Relaxed structures from a DFT study of the aqueous cleavage of the Si-N bond of Si(NHSiH3)(NH2)2-NH2 (a cluster model of silicon nitride) by HF2⁻; 3 further explicit waters

They can include metastable forms and fragments. Learned potentials proposed many of the starting structures.

The reactants' complex (2 F, 17 H, 4 N, 3 O and 2 Si atoms, charge -1, singlet), relaxed in B3LYP-D4 in a continuum of water:
28
pbc="F F F"
N 1.418 2.031 -0.057
Si 0.583 0.573 -0.249
N 1.334 -0.6 0.753
N 0.373 0.298 -1.918
Si 1.294 0.89 -3.258
N -1.106 0.571 0.426
F -2.118 -1.86 0.165
F -1.296 0.767 3.074
O -1.809 -1.843 2.828
O -1.547 -1.985 -2.349
O 1.293 0.612 3.428
H 1.832 2.289 0.836
H 1.239 2.846 -0.638
H 0.81 -1.448 0.976
H 2.298 -0.852 0.531
H -0.289 -0.456 -2.157
H 1.273 2.375 -3.315
H 0.687 0.346 -4.497
H 2.723 0.477 -3.209
H -1.699 1.274 -0.029
H -1.572 -0.374 0.277
H -1.155 0.742 1.473
H -1.629 -0.882 2.976
H -1.939 -1.914 1.852
H -1.778 -2.003 -1.375
H -1.003 -2.773 -2.494
H 1.48 0.185 2.563
H 0.304 0.713 3.389

The products' complex (2 F, 17 H, 4 N, 3 O and 2 Si atoms, charge -1, singlet), relaxed in B3LYP-D4 in a continuum of water:
28
pbc="F F F"
N -2.903 0.037 -0.615
Si -1.644 0.713 0.329
N -1.45 -0.308 1.69
N -0.204 0.936 -0.542
Si 0.671 2.363 -0.977
N 2.396 0.241 1.786
F -2.03 2.234 0.798
F 0.871 -1.517 -1.556
O 0.239 -2.546 0.806
O 3.235 -0.611 -0.756
O -1.614 -2.002 -2.313
H -3.7 -0.38 -0.133
H -3.238 0.583 -1.409
H -0.81 0 2.423
H -2.287 -0.706 2.117
H 0.21 0.061 -0.91
H -0.258 3.467 -1.326
H 1.555 2.861 0.113
H 1.522 2.049 -2.15
H 2.305 -0.527 2.455
H 1.452 0.593 1.61
H -0.663 -1.849 -2.077
H 0.514 -2.206 -0.082
H -0.359 -1.843 1.143
H 2.38 -0.963 -1.106
H 2.998 -0.298 0.159
H -2.097 -1.371 -1.735
H 2.908 0.988 2.259

An intermediate (2 F, 17 H, 4 N, 3 O and 2 Si atoms, charge -1, singlet), relaxed in B3LYP-D4 in a continuum of water:
28
pbc="F F F"
N -0.817 -1.074 -0.153
Si 0.31 -0.206 0.878
N 1.936 -0.828 1.069
N -0.197 1.308 1.576
Si -0.949 1.519 3.112
N 0.924 0.758 -0.767
F -0.243 -1.048 2.288
F 0.832 -1.175 -2.744
O -1.204 0.226 -3.642
O 2.239 -2.7 -1.118
O -2.656 0.684 -1.21
H -2.478 1.552 -0.816
H -1.266 -1.877 0.284
H 2.148 -1.249 1.972
H 2.723 -0.247 0.784
H -0.054 2.167 1.049
H -0.106 1.089 4.26
H -2.256 0.82 3.243
H -1.208 2.976 3.274
H 0.22 1.425 -1.096
H 1.787 1.292 -0.634
H 1.723 -2.182 -1.789
H -0.438 -0.317 -3.315
H -1.72 0.435 -2.836
H 2.162 -2.143 -0.306
H 1.071 0.092 -1.554
H -0.457 -1.353 -1.069
H -2.027 0.055 -0.739

An intermediate (2 F, 17 H, 4 N, 3 O and 2 Si atoms, charge -1, singlet), relaxed in B3LYP-D4 in a continuum of water:
28
pbc="F F F"
N -0.292 -0.201 -1.416
Si -0.663 -0.478 0.533
N 0.363 0.916 0.838
N 0.066 -2.058 0.448
Si 0.276 -3.149 1.764
N -2.364 -0.215 0.205
F -0.959 -0.701 2.226
F -0.23 2.55 -1.701
O 2.343 2.199 -2.099
O -2.541 2.597 -0.436
O 2.945 0.383 0.037
H -0.39 0.804 -1.672
H -0.899 -0.749 -2.032
H 0.258 1.694 0.182
H 0.317 1.28 1.789
H 0.426 -2.388 -0.444
H 0.952 -4.361 1.223
H -0.998 -3.596 2.388
H 1.134 -2.618 2.858
H -3.005 -0.482 0.951
H -2.748 -0.528 -0.685
H 2.031 0.544 0.426
H 1.371 2.351 -1.948
H 2.608 1.58 -1.387
H -2.553 1.653 -0.14
H -1.681 2.659 -0.928
H 3.564 0.77 0.673
H 0.669 -0.457 -1.655

An intermediate (2 F, 17 H, 4 N, 3 O and 2 Si atoms, charge -1, singlet), relaxed in B3LYP-D4 in a continuum of water:
28
pbc="F F F"
N -0.165 1.468 -0.546
Si -0.319 0.594 1.204
N -0.186 2.115 1.976
N -1.749 -0.241 0.707
Si -2.625 -1.417 1.619
N 1.272 -0.25 0.789
F 2.569 1.728 -0.586
F -0.345 -0.23 2.717
O 0.993 -1.839 -1.352
O 2.851 -0.178 -2.392
O -0.86 -0.57 -2.595
H -0.79 2.273 -0.637
H -0.387 0.831 -1.331
H -0.156 3.011 1.501
H -0.213 2.207 2.986
H -2.109 -0.071 -0.23
H -3.769 -1.855 0.774
H -3.183 -0.886 2.89
H -1.826 -2.625 1.955
H 1.689 -0.716 1.598
H 1.956 0.443 0.408
H -0.51 -0.365 -3.473
H 1.054 -2.804 -1.368
H 1.151 -0.983 0.008
H 2.78 0.568 -1.74
H 2.204 -0.855 -2.049
H -0.141 -1.15 -2.147
H 0.815 1.796 -0.686
